Relaxed structures: Al2Se3

The outermost plane of Se on both faces of a (110) film of Al2Se3 was replaced by S or Te. The film has 10 atoms in its cell. They relaxed, at the in-plane lattice that an earlier step gave it.

A (110) film of Al2Se3, about 7 Å thick, relaxed in PBEsol (ABINIT):
10
Lattice="5.5704 0 0 -2.7852 6.0744 0 0 0 19.0935" pbc="T T F"
Se 1.485 1.359 6.389
Se 1.436 5.038 7.516
Al 2.49 3.003 7.648
Al 0.157 0.635 8.179
Se 4.38 2.56 9.051
Se -1.191 5.985 10.043
Al 2.942 1.835 10.915
Al 2.49 5.542 11.446
Se 1.436 3.506 11.578
Se 4.27 1.112 12.705

A (110) film of Al2Se3, about 7 Å thick, relaxed in LDA (GPAW):
10
Lattice="5.5704 0 0 -2.7852 6.0744 0 0 0 19.0935" pbc="T T F"
Se 1.491 1.39 6.448
Se 1.438 5.061 7.575
Al 2.49 3.035 7.686
Al 0.152 0.659 8.203
Se 4.376 2.568 9.063
Se -1.194 5.977 10.03
Al 2.937 1.811 10.891
Al 2.49 5.509 11.407
Se 1.438 3.484 11.518
Se 4.276 1.08 12.645

A (110) film of Al2Se3, about 7 Å thick, relaxed in r2SCAN (VASP):
10
Lattice="5.5704 0 0 -2.7852 6.0744 0 0 0 19.0935" pbc="T T F"
Se 1.46 1.344 6.362
Se 1.485 5.008 7.463
Al 2.508 2.979 7.569
Al 0.156 0.619 8.158
Se 4.338 2.509 9.02
Se -1.233 6.036 10.073
Al 2.942 1.851 10.935
Al 2.508 5.565 11.524
Se 1.485 3.537 11.631
Se 4.245 1.126 12.732

A (110) film of Al2Se3, about 7 Å thick, relaxed in mBEEF (VASP):
10
Lattice="5.5704 0 0 -2.7852 6.0744 0 0 0 19.0935" pbc="T T F"
Se 1.437 1.349 6.352
Se 1.528 4.997 7.403
Al 2.521 2.969 7.528
Al 0.153 0.615 8.149
Se 4.308 2.476 9.008
Se -1.262 6.069 10.085
Al 2.938 1.855 10.944
Al 2.521 5.576 11.565
Se 1.528 3.548 11.691
Se 4.222 1.121 12.742

A (110) film of Al2Se3, about 7 Å thick, with S for the outermost Se, relaxed in PBEsol (ABINIT):
10
Lattice="5.5704 0 0 -2.7852 6.0744 0 0 0 19.3256" pbc="T T F"
S 1.474 1.434 6.679
Se 1.459 5.07 7.613
Al 2.456 3.011 7.804
Al 0.183 0.658 8.293
Se 4.375 2.565 9.162
Se -1.195 5.979 10.163
Al 2.968 1.813 11.033
Al 2.456 5.533 11.521
Se 1.459 3.474 11.713
S 4.259 1.037 12.647

A (110) film of Al2Se3, about 7 Å thick, with S for the outermost Se, relaxed in r2SCAN (VASP):
10
Lattice="5.5704 0 0 -2.7852 6.0744 0 0 0 19.3256" pbc="T T F"
S 1.454 1.412 6.657
Se 1.512 5.04 7.537
Al 2.473 2.986 7.723
Al 0.179 0.641 8.271
Se 4.33 2.515 9.133
Se -1.24 6.03 10.192
Al 2.964 1.829 11.055
Al 2.473 5.558 11.603
Se 1.512 3.504 11.788
S 4.239 1.058 12.669

A (110) film of Al2Se3, about 7 Å thick, with S for the outermost Se, relaxed in mBEEF (VASP):
10
Lattice="5.5704 0 0 -2.7852 6.0744 0 0 0 19.3256" pbc="T T F"
S 1.433 1.418 6.649
Se 1.557 5.03 7.47
Al 2.483 2.976 7.681
Al 0.175 0.638 8.259
Se 4.298 2.481 9.122
Se -1.272 6.063 10.203
Al 2.96 1.832 11.066
Al 2.483 5.568 11.644
Se 1.557 3.515 11.855
S 4.219 1.053 12.677

A (110) film of Al2Se3, about 7 Å thick, with Te for the outermost Se, relaxed in PBEsol (ABINIT):
10
Lattice="5.5704 0 0 -2.7852 6.0744 0 0 0 19.3256" pbc="T T F"
Te 1.484 1.26 6.229
Al 2.559 2.998 7.698
Se 1.401 4.98 7.675
Al 0.113 0.601 8.299
Se 4.389 2.549 9.178
Se -1.181 5.995 10.147
Al 2.899 1.869 11.027
Al 2.559 5.546 11.628
Se 1.401 3.564 11.65
Te 4.269 1.21 13.096

A (110) film of Al2Se3, about 7 Å thick, with Te for the outermost Se, relaxed in LDA (GPAW):
10
Lattice="5.5704 0 0 -2.7852 6.0744 0 0 0 19.3256" pbc="T T F"
Te 1.491 1.285 6.292
Al 2.56 3.029 7.729
Se 1.407 5 7.719
Al 0.106 0.621 8.321
Se 4.383 2.555 9.189
Se -1.187 5.989 10.136
Al 2.891 1.849 11.004
Se 1.407 3.545 11.607
Al 2.56 5.516 11.597
Te 4.277 1.185 13.034

A (110) film of Al2Se3, about 7 Å thick, with Te for the outermost Se, relaxed in r2SCAN (VASP):
10
Lattice="5.5704 0 0 -2.7852 6.0744 0 0 0 19.3256" pbc="T T F"
Te 1.452 1.256 6.186
Al 2.575 2.975 7.623
Se 1.448 4.951 7.659
Al 0.122 0.586 8.28
Se 4.35 2.497 9.143
Se -1.221 6.048 10.183
Al 2.908 1.884 11.046
Se 1.448 3.594 11.667
Al 2.575 5.57 11.702
Te 4.237 1.214 13.139

A (110) film of Al2Se3, about 7 Å thick, with Te for the outermost Se, relaxed in mBEEF (VASP):
10
Lattice="5.5704 0 0 -2.7852 6.0744 0 0 0 19.3256" pbc="T T F"
Te 1.424 1.26 6.177
Al 2.594 2.966 7.579
Se 1.488 4.94 7.604
Al 0.119 0.581 8.276
Se 4.322 2.465 9.128
Se 1.537 0.005 10.198
Al 2.905 1.889 11.05
Se 1.488 3.605 11.721
Al 2.594 5.578 11.747
Te 4.209 1.21 13.148
